Relaxed structures from a DFT study of Al at the Σ5 (001) twist grain boundary in fcc Rh

They can include metastable forms and reference structures, such as a clean host or a free molecule. Learned potentials proposed many of the starting structures, and made any amorphous part.

A periodic cell (AlRh149), relaxed in r2SCAN with the first 20 atoms held:
150
Lattice="6.0093 6.0093 0 -6.0093 6.0093 0 -1.7949 2.9904 29.013" pbc="T T T"
Rh 1.199 3.612 0.053
Rh 1.199 9.621 0.053
Rh -1.803 6.61 1.849
Rh 4.206 6.611 1.849
Rh 0.623 1.818 2.097
Rh -0.586 4.186 2.097
Rh -4.228 5.393 2.096
Rh 1.781 5.392 2.096
Rh 0.623 7.827 2.097
Rh -3.02 9.035 2.098
Rh 2.989 9.035 2.098
Rh -0.586 10.195 2.097
Rh -1.814 4.178 28.816
Rh -4.18 5.386 28.814
Rh -3.021 7.82 28.818
Rh 2.988 7.82 28.818
Rh -5.389 9.029 28.817
Rh 0.62 9.029 28.817
Rh -1.814 10.187 28.816
Rh -4.18 11.394 28.814
Rh -1.204 2.393 3.915
Rh -2.396 4.823 3.917
Rh 3.61 4.825 3.917
Rh -0.01 6.015 3.913
Rh -3.591 7.209 3.917
Rh 2.416 7.209 3.917
Rh -1.203 8.405 3.917
Rh -0.01 12.024 3.914
Rh 1.205 3.607 3.957
Rh 1.206 9.619 3.955
Rh 0.605 1.8 5.83
Rh -0.604 4.212 5.83
Rh -4.196 5.423 5.834
Rh 1.809 5.421 5.835
Rh -1.796 6.615 5.831
Rh 4.209 6.614 5.829
Rh 0.604 7.812 5.83
Rh -2.992 9.018 5.83
Rh 3.017 9.018 5.827
Rh -0.603 10.224 5.829
Rh -1.19 2.407 7.731
Rh 1.202 3.615 7.737
Rh -2.398 4.809 7.733
Rh 0.005 6.018 7.73
Rh -3.592 7.225 7.734
Rh 2.411 7.227 7.732
Rh -1.188 8.423 7.731
Rh 1.205 9.629 7.737
Rh -2.403 10.822 7.732
Rh 0.008 12.027 7.727
Rh -0.601 4.231 9.629
Rh -4.207 5.41 9.627
Rh 1.814 5.419 9.633
Rh -1.8 6.618 9.632
Rh 4.223 6.629 9.616
Rh -5.385 7.824 9.635
Rh 0.627 7.814 9.627
Rh -3.003 9.03 9.636
Rh 3.003 9.027 9.632
Rh -0.595 10.236 9.638
Rh -1.185 2.407 11.504
Rh 1.229 3.631 11.547
Rh -2.401 4.831 11.543
Rh 0.026 6.023 11.545
Rh -3.593 7.214 11.549
Rh 2.408 7.205 11.543
Rh -1.194 8.428 11.502
Rh 1.21 9.649 11.547
Rh -2.408 10.831 11.551
Rh 0.026 12.039 11.558
Rh -0.602 4.193 13.348
Al -2.945 8.983 13.35
Rh -1.753 6.624 13.375
Rh 4.227 6.635 13.362
Rh -5.406 7.879 13.394
Rh 0.593 7.863 13.368
Rh 3.036 9.007 13.352
Rh -0.607 10.212 13.367
Rh -4.176 5.445 13.597
Rh 1.826 5.403 13.592
Rh -1.206 2.387 15.42
Rh -1.235 8.408 15.377
Rh 1.217 7.167 15.647
Rh -3.656 9.588 15.596
Rh 2.368 9.609 15.645
Rh -2.42 11.964 15.644
Rh 0 4.817 15.652
Rh -2.432 5.968 15.656
Rh -4.796 7.153 15.666
Rh 0.011 10.806 15.672
Rh -1.81 4.171 17.468
Rh -4.215 5.382 17.515
Rh 1.791 5.388 17.5
Rh -0.611 6.604 17.465
Rh -3.001 7.797 17.462
Rh 3.011 7.789 17.462
Rh -5.434 8.988 17.467
Rh 0.582 8.985 17.473
Rh -1.82 10.169 17.454
Rh -0.616 12.604 17.474
Rh -1.207 2.383 19.381
Rh -0.016 4.786 19.38
Rh -2.402 5.99 19.384
Rh -4.816 7.199 19.384
Rh 1.194 7.195 19.383
Rh -1.21 8.39 19.381
Rh -3.61 9.587 19.377
Rh 2.401 9.581 19.383
Rh -0.018 10.792 19.382
Rh -2.405 11.999 19.381
Rh -1.813 4.188 21.28
Rh -4.213 5.39 21.282
Rh 1.798 5.389 21.284
Rh -0.6 6.591 21.285
Rh -3.009 7.788 21.28
Rh 3.002 7.786 21.28
Rh -5.414 9.002 21.28
Rh 0.596 8.997 21.279
Rh -1.812 10.197 21.28
Rh -0.6 12.601 21.285
Rh 0.003 4.792 23.185
Rh -2.406 5.988 23.183
Rh -4.811 7.202 23.184
Rh 1.199 7.2 23.186
Rh -7.22 8.398 23.18
Rh -1.21 8.396 23.18
Rh -3.608 9.598 23.181
Rh 2.401 9.597 23.181
Rh 0.003 10.8 23.184
Rh -2.404 11.997 23.184
Rh -1.795 4.195 25.082
Rh -4.209 5.403 25.083
Rh -0.603 6.598 25.082
Rh -3.003 7.792 25.081
Rh 3.007 7.792 25.082
Rh -5.417 8.998 25.084
Rh 0.593 8.998 25.083
Rh -1.794 10.203 25.083
Rh -4.209 11.412 25.083
Rh -0.602 12.607 25.081
Rh -0.002 4.811 26.998
Rh -2.389 6.003 26.996
Rh -4.819 7.197 26.997
Rh 1.191 7.197 26.997
Rh -7.206 8.39 26.998
Rh -1.196 8.39 26.999
Rh -3.604 9.605 26.959
Rh 2.406 9.605 26.959
Rh -0.001 10.82 26.998
Rh -2.389 12.013 26.996

A periodic cell (AlRh149), relaxed in r2SCAN with the first 20 atoms held:
150
Lattice="6.0093 6.0093 0 -6.0093 6.0093 0 -1.7949 2.9904 29.013" pbc="T T T"
Rh 1.199 3.612 0.053
Rh 1.199 9.621 0.053
Rh -1.803 6.61 1.849
Rh 4.206 6.611 1.849
Rh 0.623 1.818 2.097
Rh -0.586 4.186 2.097
Rh -4.228 5.393 2.096
Rh 1.781 5.392 2.096
Rh 0.623 7.827 2.097
Rh -3.02 9.035 2.098
Rh 2.989 9.035 2.098
Rh -0.586 10.195 2.097
Rh -1.814 4.178 28.816
Rh -4.18 5.386 28.814
Rh -3.021 7.82 28.818
Rh 2.988 7.82 28.818
Rh -5.389 9.029 28.817
Rh 0.62 9.029 28.817
Rh -1.814 10.187 28.816
Rh -4.18 11.394 28.814
Rh -1.206 2.391 3.912
Rh -2.398 4.822 3.917
Rh 3.608 4.822 3.917
Rh -0.012 6.012 3.917
Rh -3.596 7.206 3.917
Rh 2.413 7.21 3.917
Rh -1.207 8.4 3.913
Rh -0.016 12.021 3.918
Rh 1.203 3.604 3.956
Rh 1.202 9.615 3.955
Rh 0.597 1.792 5.831
Rh -0.604 4.208 5.831
Rh -4.205 5.416 5.83
Rh 1.805 5.417 5.831
Rh -1.802 6.61 5.833
Rh 4.202 6.612 5.832
Rh 0.599 7.806 5.832
Rh -2.998 9.011 5.832
Rh 3.013 9.017 5.83
Rh -0.61 10.218 5.831
Rh -1.196 2.404 7.727
Rh 1.186 3.613 7.726
Rh -2.418 4.795 7.722
Rh -0.003 6.013 7.734
Rh -3.598 7.219 7.734
Rh 2.417 7.212 7.724
Rh -1.197 8.414 7.732
Rh 1.193 9.615 7.736
Rh -2.41 10.81 7.733
Rh 0.006 12.027 7.723
Rh -0.595 4.217 9.629
Rh -4.208 5.411 9.631
Rh 1.801 5.411 9.632
Rh -1.804 6.609 9.634
Rh 4.197 6.602 9.623
Rh -5.4 7.806 9.629
Rh 0.601 7.816 9.639
Rh -3.008 9.014 9.639
Rh 2.994 9.024 9.629
Rh -0.604 10.219 9.639
Rh -1.205 2.404 11.5
Rh 1.213 3.604 11.544
Rh -2.4 4.822 11.542
Rh 0.009 6.021 11.548
Rh -3.599 7.2 11.548
Rh 2.39 7.214 11.542
Al -1.203 8.414 11.459
Rh -2.413 10.812 11.547
Rh -0.005 12.01 11.542
Rh 1.193 9.628 11.55
Rh -2.975 8.991 13.348
Rh -0.613 4.189 13.361
Rh -1.782 6.64 13.352
Rh 4.215 6.632 13.362
Rh -5.429 7.827 13.362
Rh 0.571 7.839 13.352
Rh 3.024 9.004 13.359
Rh -0.625 10.191 13.352
Rh -4.206 5.409 13.602
Rh 1.802 5.408 13.602
Rh -1.2 2.396 15.415
Rh -1.199 8.405 15.409
Rh -4.782 7.186 15.649
Rh 1.229 7.184 15.647
Rh -3.627 9.625 15.649
Rh 0.018 4.821 15.655
Rh -2.418 5.979 15.651
Rh 2.383 9.622 15.652
Rh 0.021 10.83 15.654
Rh -2.414 11.988 15.653
Rh -1.798 4.184 17.471
Rh -4.203 5.4 17.506
Rh 1.806 5.4 17.506
Rh -0.6 6.616 17.469
Rh -2.988 7.808 17.471
Rh 3.021 7.807 17.471
Rh -5.418 9.002 17.472
Rh 0.591 9.001 17.472
Rh -1.798 10.193 17.47
Rh -0.6 12.626 17.471
Rh -1.197 2.395 19.389
Rh -0.005 4.798 19.384
Rh -2.392 6.004 19.384
Rh -4.806 7.21 19.386
Rh 1.204 7.21 19.385
Rh -1.197 8.405 19.385
Rh -3.601 9.599 19.384
Rh 2.409 9.6 19.384
Rh -0.006 10.808 19.383
Rh -2.394 12.013 19.384
Rh -1.805 4.199 21.283
Rh -4.203 5.401 21.286
Rh 1.806 5.401 21.286
Rh -0.591 6.603 21.288
Rh -3.001 7.798 21.283
Rh 3.008 7.798 21.283
Rh -5.406 9.012 21.283
Rh 0.603 9.012 21.282
Rh -1.805 10.208 21.283
Rh -0.591 12.612 21.287
Rh 0.009 4.8 23.186
Rh -2.399 5.996 23.186
Rh -4.805 7.21 23.186
Rh 1.204 7.21 23.186
Rh -7.214 8.405 23.182
Rh -1.204 8.405 23.182
Rh -3.602 9.606 23.183
Rh 2.407 9.607 23.183
Rh 0.009 10.809 23.186
Rh -2.399 12.006 23.186
Rh -1.79 4.2 25.084
Rh -4.205 5.409 25.084
Rh -0.599 6.603 25.082
Rh -2.999 7.798 25.083
Rh 3.01 7.798 25.083
Rh -5.413 9.004 25.084
Rh 0.597 9.004 25.085
Rh -1.79 10.21 25.085
Rh -4.205 11.418 25.084
Rh -0.599 12.612 25.082
Rh 0.001 4.813 26.999
Rh -2.388 6.006 26.997
Rh -4.817 7.2 26.998
Rh 1.193 7.2 26.998
Rh -7.204 8.392 26.999
Rh -1.194 8.392 26.999
Rh -3.602 9.607 26.959
Rh 2.407 9.607 26.96
Rh 0.001 10.823 26.999
Rh -2.387 12.015 26.997

A periodic cell (AlRh149), relaxed in r2SCAN with the first 20 atoms held:
150
Lattice="6.0093 6.0093 0 -6.0093 6.0093 0 -1.7949 2.9904 29.013" pbc="T T T"
Rh 1.199 3.612 0.053
Rh 1.199 9.621 0.053
Rh -1.803 6.61 1.849
Rh 4.206 6.611 1.849
Rh 0.623 1.818 2.097
Rh -0.586 4.186 2.097
Rh -4.228 5.393 2.096
Rh 1.781 5.392 2.096
Rh 0.623 7.827 2.097
Rh -3.02 9.035 2.098
Rh 2.989 9.035 2.098
Rh -0.586 10.195 2.097
Rh -1.814 4.178 28.816
Rh -4.18 5.386 28.814
Rh -3.021 7.82 28.818
Rh 2.988 7.82 28.818
Rh -5.389 9.029 28.817
Rh 0.62 9.029 28.817
Rh -1.814 10.187 28.816
Rh -4.18 11.394 28.814
Rh -1.206 2.391 3.913
Rh -2.401 4.821 3.916
Rh 3.609 4.821 3.916
Rh -0.013 6.012 3.916
Rh -3.595 7.207 3.916
Rh 2.414 7.206 3.916
Rh -1.206 8.401 3.915
Rh -0.012 12.021 3.916
Rh 1.203 3.606 3.954
Rh 1.203 9.615 3.954
Rh 0.599 1.795 5.827
Rh -0.608 4.208 5.827
Rh -4.204 5.416 5.832
Rh 1.805 5.416 5.831
Rh -1.802 6.609 5.829
Rh 4.206 6.61 5.828
Rh 0.6 7.806 5.828
Rh -2.998 9.011 5.828
Rh 3.013 9.013 5.827
Rh -0.61 10.218 5.828
Rh -1.196 2.404 7.725
Rh 1.196 3.604 7.732
Rh -2.409 4.803 7.728
Rh 0.001 6.009 7.729
Rh -3.601 7.216 7.729
Rh 2.409 7.22 7.73
Rh -1.196 8.413 7.725
Rh 1.197 9.617 7.732
Rh -2.412 10.813 7.728
Rh -0.003 12.019 7.729
Rh -0.596 4.213 9.634
Rh -4.208 5.41 9.63
Rh 1.802 5.41 9.629
Rh -1.805 6.601 9.623
Rh 4.2 6.606 9.629
Rh -5.403 7.807 9.634
Rh 0.611 7.811 9.628
Rh -3.015 9.017 9.628
Rh 2.998 9.021 9.634
Rh -0.601 10.227 9.628
Rh -1.204 2.404 11.509
Rh 1.203 3.618 11.541
Rh -2.414 4.81 11.54
Rh 0.012 6.012 11.545
Rh -3.606 7.197 11.544
Rh 2.402 7.2 11.539
Rh -1.204 8.413 11.491
Rh 1.202 9.629 11.547
Rh -2.415 10.819 11.544
Rh 0.011 12.02 11.541
Rh -0.615 4.192 13.36
Rh -1.779 6.643 13.37
Rh 4.217 6.628 13.36
Rh -5.424 7.829 13.363
Rh 0.569 7.838 13.368
Rh -2.973 8.991 13.366
Rh 3.021 9 13.361
Rh -0.627 10.185 13.37
Rh -4.207 5.408 13.601
Rh 1.802 5.408 13.6
Rh -1.198 2.396 15.416
Al -1.198 8.407 15.415
Rh -2.413 5.967 15.647
Rh 1.24 7.19 15.645
Rh -3.638 9.62 15.647
Rh 0.02 10.843 15.649
Rh 0.003 4.832 15.657
Rh -4.771 7.202 15.655
Rh 2.376 9.607 15.658
Rh -2.397 11.976 15.655
Rh -1.802 4.187 17.476
Rh -4.202 5.4 17.508
Rh 1.807 5.399 17.505
Rh -0.596 6.627 17.459
Rh -2.976 7.805 17.46
Rh 3.02 7.8 17.474
Rh -5.414 9.008 17.475
Rh 0.582 9.004 17.462
Rh -1.798 10.181 17.46
Rh -0.594 12.621 17.476
Rh -1.196 2.395 19.393
Rh 0.002 4.792 19.388
Rh -2.388 6.005 19.384
Rh -4.812 7.204 19.39
Rh 1.202 7.212 19.384
Rh -1.196 8.404 19.386
Rh -3.597 9.596 19.383
Rh 2.417 9.604 19.388
Rh -0.008 10.806 19.384
Rh -2.398 12.019 19.388
Rh -1.806 4.198 21.283
Rh -4.202 5.401 21.286
Rh 1.807 5.401 21.286
Rh -0.591 6.601 21.285
Rh -3.001 7.798 21.28
Rh 3.01 7.796 21.283
Rh -5.406 9.013 21.282
Rh 0.605 9.011 21.28
Rh -1.804 10.209 21.28
Rh -0.589 12.613 21.287
Rh 0.008 4.8 23.186
Rh -2.4 5.996 23.186
Rh -4.803 7.211 23.186
Rh 1.205 7.208 23.185
Rh -7.213 8.405 23.183
Rh -1.203 8.405 23.18
Rh -3.601 9.608 23.182
Rh 2.407 9.604 23.183
Rh 0.011 10.809 23.186
Rh -2.396 12.005 23.186
Rh -1.79 4.2 25.085
Rh -4.204 5.409 25.086
Rh -0.599 6.602 25.081
Rh -2.999 7.799 25.081
Rh 3.011 7.797 25.083
Rh -5.413 9.005 25.085
Rh 0.598 9.002 25.084
Rh -1.789 10.21 25.084
Rh -4.205 11.418 25.086
Rh -0.597 12.613 25.083
Rh 0 4.814 26.998
Rh -2.387 6.007 26.997
Rh -4.816 7.2 26.998
Rh 1.193 7.2 26.998
Rh -7.203 8.392 27
Rh -1.194 8.393 26.999
Rh -3.601 9.607 26.96
Rh 2.408 9.607 26.96
Rh 0.001 10.822 26.998
Rh -2.387 12.015 26.997

A periodic cell (AlRh149), relaxed in r2SCAN with the first 20 atoms held:
150
Lattice="6.0093 6.0093 0 -6.0093 6.0093 0 -1.7949 2.9904 29.013" pbc="T T T"
Rh 1.199 3.612 0.053
Rh 1.199 9.621 0.053
Rh -1.803 6.61 1.849
Rh 4.206 6.611 1.849
Rh 0.623 1.818 2.097
Rh -0.586 4.186 2.097
Rh -4.228 5.393 2.096
Rh 1.781 5.392 2.096
Rh 0.623 7.827 2.097
Rh -3.02 9.035 2.098
Rh 2.989 9.035 2.098
Rh -0.586 10.195 2.097
Rh -1.814 4.178 28.816
Rh -4.18 5.386 28.814
Rh -3.021 7.82 28.818
Rh 2.988 7.82 28.818
Rh -5.389 9.029 28.817
Rh 0.62 9.029 28.817
Rh -1.814 10.187 28.816
Rh -4.18 11.394 28.814
Rh -1.207 2.39 3.915
Rh -2.401 4.818 3.917
Rh 3.608 4.821 3.917
Rh -0.014 6.011 3.917
Rh -3.596 7.206 3.917
Rh 2.411 7.205 3.917
Rh -1.207 8.402 3.914
Rh -0.011 12.021 3.917
Rh 1.202 3.605 3.954
Rh 1.202 9.614 3.954
Rh 0.599 1.792 5.831
Rh -0.61 4.205 5.831
Rh -4.2 5.411 5.835
Rh 1.802 5.415 5.837
Rh -1.804 6.607 5.827
Rh 4.205 6.608 5.826
Rh 0.592 7.806 5.831
Rh -2.999 9.01 5.83
Rh 3.008 9.005 5.831
Rh -0.608 10.221 5.83
Rh -1.196 2.402 7.729
Rh 1.194 3.603 7.738
Rh -2.419 4.806 7.725
Rh -0.001 6.005 7.731
Rh -3.603 7.214 7.732
Rh 2.413 7.222 7.726
Rh -1.191 8.403 7.722
Rh 1.194 9.613 7.734
Rh -2.414 10.808 7.729
Rh -0.009 12.007 7.724
Rh -0.594 4.203 9.635
Rh -4.205 5.409 9.629
Rh 1.795 5.399 9.635
Rh -1.803 6.597 9.627
Rh 4.199 6.599 9.625
Rh -5.401 7.814 9.635
Rh 0.599 7.805 9.633
Rh -3.022 9.012 9.628
Rh 2.993 9.007 9.629
Rh -0.607 10.227 9.628
Rh -1.199 2.403 11.502
Rh -2.404 4.799 11.542
Rh -3.621 7.208 11.543
Rh 2.386 7.178 11.541
Rh -1.224 8.426 11.505
Rh 1.202 9.626 11.543
Rh -2.434 10.807 11.545
Rh 0.02 12.026 11.541
Al 1.198 3.643 11.565
Rh 0.017 5.992 11.552
Rh -5.427 7.829 13.349
Rh -0.628 4.181 13.357
Rh -1.786 6.625 13.361
Rh 4.221 6.622 13.358
Rh 0.57 7.836 13.362
Rh -2.996 8.993 13.356
Rh 3.015 8.98 13.357
Rh -0.626 10.207 13.359
Rh -4.201 5.409 13.607
Rh 1.797 5.413 13.606
Rh -1.187 2.402 15.405
Rh -1.186 8.413 15.416
Rh 0.025 4.833 15.649
Rh 2.391 9.629 15.649
Rh -2.408 5.984 15.655
Rh -4.768 7.203 15.651
Rh 1.238 7.197 15.651
Rh -3.618 9.634 15.651
Rh 0.026 10.841 15.652
Rh -2.405 12 15.657
Rh -1.791 4.191 17.469
Rh -4.197 5.404 17.507
Rh 1.813 5.408 17.507
Rh -0.596 6.623 17.47
Rh -2.985 7.816 17.469
Rh 3.028 7.816 17.472
Rh -5.414 9.011 17.471
Rh 0.597 9.008 17.468
Rh -1.79 10.202 17.468
Rh -0.591 12.632 17.47
Rh -1.192 2.402 19.387
Rh 0 4.805 19.383
Rh -2.387 6.009 19.384
Rh -4.801 7.215 19.385
Rh 1.208 7.217 19.386
Rh -1.194 8.41 19.385
Rh -3.595 9.605 19.383
Rh 2.413 9.605 19.384
Rh 0 10.812 19.384
Rh -2.387 12.019 19.384
Rh -1.8 4.205 21.283
Rh -4.199 5.406 21.285
Rh 1.811 5.406 21.285
Rh -0.587 6.608 21.287
Rh -2.997 7.802 21.282
Rh 3.012 7.803 21.282
Rh -5.402 9.016 21.282
Rh 0.607 9.016 21.283
Rh -1.801 10.212 21.282
Rh -0.588 12.616 21.287
Rh 0.012 4.803 23.185
Rh -2.396 6 23.186
Rh -4.801 7.213 23.186
Rh 1.208 7.214 23.186
Rh -7.211 8.409 23.181
Rh -1.201 8.409 23.182
Rh -3.599 9.61 23.183
Rh 2.41 9.61 23.183
Rh 0.012 10.812 23.185
Rh -2.397 12.009 23.186
Rh -1.788 4.203 25.084
Rh -4.203 5.411 25.084
Rh -0.596 6.606 25.082
Rh -2.997 7.8 25.082
Rh 3.012 7.8 25.083
Rh -5.41 9.006 25.084
Rh 0.599 9.006 25.084
Rh -1.788 10.212 25.084
Rh -4.203 11.421 25.084
Rh -0.596 12.615 25.081
Rh 0.002 4.815 26.999
Rh -2.386 6.008 26.997
Rh -4.816 7.201 26.998
Rh 1.194 7.201 26.998
Rh -7.203 8.394 26.999
Rh -1.194 8.394 26.999
Rh -3.6 9.609 26.959
Rh 2.409 9.608 26.96
Rh 0.002 10.824 26.999
Rh -2.386 12.017 26.997

A periodic cell (AlRh149), relaxed in r2SCAN with the first 20 atoms held:
150
Lattice="6.0093 6.0093 0 -6.0093 6.0093 0 -1.7949 2.9904 29.013" pbc="T T T"
Rh 1.199 3.612 0.053
Rh 1.199 9.621 0.053
Rh -1.803 6.61 1.849
Rh 4.206 6.611 1.849
Rh 0.623 1.818 2.097
Rh -0.586 4.186 2.097
Rh -4.228 5.393 2.096
Rh 1.781 5.392 2.096
Rh 0.623 7.827 2.097
Rh -3.02 9.035 2.098
Rh 2.989 9.035 2.098
Rh -0.586 10.195 2.097
Rh -1.814 4.178 28.816
Rh -4.18 5.386 28.814
Rh -3.021 7.82 28.818
Rh 2.988 7.82 28.818
Rh -5.389 9.029 28.817
Rh 0.62 9.029 28.817
Rh -1.814 10.187 28.816
Rh -4.18 11.394 28.814
Rh -1.207 2.393 3.914
Rh -2.401 4.823 3.916
Rh 3.608 4.823 3.916
Rh -0.013 6.013 3.917
Rh -3.596 7.208 3.916
Rh 2.414 7.207 3.917
Rh -1.206 8.402 3.914
Rh -0.014 12.023 3.916
Rh 1.202 3.607 3.954
Rh 1.202 9.617 3.954
Rh 0.598 1.798 5.829
Rh -0.61 4.212 5.828
Rh -4.206 5.419 5.833
Rh 1.803 5.419 5.834
Rh -1.804 6.612 5.829
Rh 4.205 6.613 5.829
Rh 0.598 7.807 5.829
Rh -2.999 9.014 5.828
Rh 3.01 9.015 5.828
Rh -0.61 10.221 5.828
Rh -1.198 2.408 7.727
Rh 1.193 3.61 7.732
Rh -2.413 4.806 7.729
Rh -0.003 6.014 7.73
Rh -3.601 7.22 7.73
Rh 2.407 7.223 7.729
Rh -1.198 8.417 7.727
Rh 1.193 9.621 7.733
Rh -2.413 10.816 7.729
Rh -0.003 12.023 7.729
Rh -0.603 4.219 9.632
Rh -4.209 5.415 9.632
Rh 1.798 5.417 9.629
Rh -1.809 6.61 9.626
Rh 4.201 6.609 9.626
Rh -5.405 7.815 9.631
Rh 0.605 7.817 9.632
Rh -3.016 9.023 9.631
Rh 2.994 9.022 9.631
Rh -0.603 10.231 9.631
Rh -1.208 2.408 11.506
Rh 1.198 3.626 11.544
Rh -2.417 4.821 11.544
Rh 0.01 6.017 11.543
Rh -3.614 7.206 11.544
Rh 2.396 7.204 11.543
Rh -1.208 8.421 11.506
Rh 1.202 9.635 11.545
Rh -2.421 10.83 11.54
Rh 0.009 12.023 11.546
Rh -0.634 4.209 13.359
Rh -1.788 6.638 13.364
Rh 4.22 6.633 13.366
Rh -5.429 7.847 13.365
Rh 0.581 7.847 13.367
Rh -2.997 9.005 13.355
Rh 3.017 8.998 13.358
Rh -0.632 10.211 13.361
Rh -4.217 5.416 13.596
Rh 1.792 5.413 13.607
Rh -1.204 2.396 15.406
Rh -1.191 8.41 15.408
Rh 0.024 4.811 15.667
Rh -2.406 5.975 15.655
Rh -4.776 7.19 15.653
Rh 1.234 7.174 15.654
Rh -3.619 9.615 15.657
Rh 2.389 9.618 15.654
Rh 0.037 10.829 15.655
Rh -2.408 11.973 15.656
Al -0.591 6.636 17.446
Rh -1.785 4.193 17.471
Rh -4.181 5.411 17.508
Rh 1.803 5.397 17.511
Rh -2.966 7.79 17.467
Rh 3.013 7.792 17.47
Rh -5.426 9.009 17.473
Rh 0.589 8.983 17.462
Rh -1.78 10.171 17.47
Rh -0.595 12.619 17.473
Rh -1.197 2.391 19.389
Rh -0.004 4.799 19.381
Rh -2.382 5.997 19.388
Rh -4.797 7.21 19.387
Rh 1.2 7.195 19.382
Rh -1.188 8.391 19.383
Rh -3.594 9.592 19.384
Rh 2.409 9.591 19.384
Rh 0.004 10.8 19.382
Rh -2.387 12.001 19.386
Rh -1.799 4.193 21.282
Rh -4.206 5.39 21.289
Rh 1.808 5.398 21.283
Rh -0.589 6.597 21.283
Rh -2.995 7.792 21.282
Rh 3.018 7.799 21.286
Rh -5.395 8.998 21.288
Rh 0.606 9.005 21.282
Rh -1.805 10.211 21.287
Rh -0.588 12.607 21.286
Rh 0.011 4.794 23.183
Rh -2.397 5.993 23.184
Rh -4.804 7.211 23.184
Rh 1.209 7.204 23.183
Rh -7.216 8.398 23.181
Rh -1.2 8.402 23.178
Rh -3.599 9.603 23.186
Rh 2.41 9.602 23.186
Rh 0.018 10.808 23.183
Rh -2.393 11.996 23.184
Rh -1.789 4.198 25.084
Rh -4.202 5.408 25.085
Rh -0.596 6.601 25.082
Rh -2.996 7.796 25.082
Rh 3.012 7.793 25.083
Rh -5.413 9.001 25.085
Rh 0.6 9.001 25.084
Rh -1.786 10.206 25.085
Rh -4.203 11.414 25.083
Rh -0.596 12.609 25.082
Rh 0 4.812 26.997
Rh -2.387 6.006 26.996
Rh -4.817 7.199 26.998
Rh 1.195 7.197 26.997
Rh -7.203 8.39 26.999
Rh -1.192 8.392 26.998
Rh -3.6 9.606 26.962
Rh 2.409 9.606 26.963
Rh 0.003 10.822 26.998
Rh -2.385 12.013 26.998
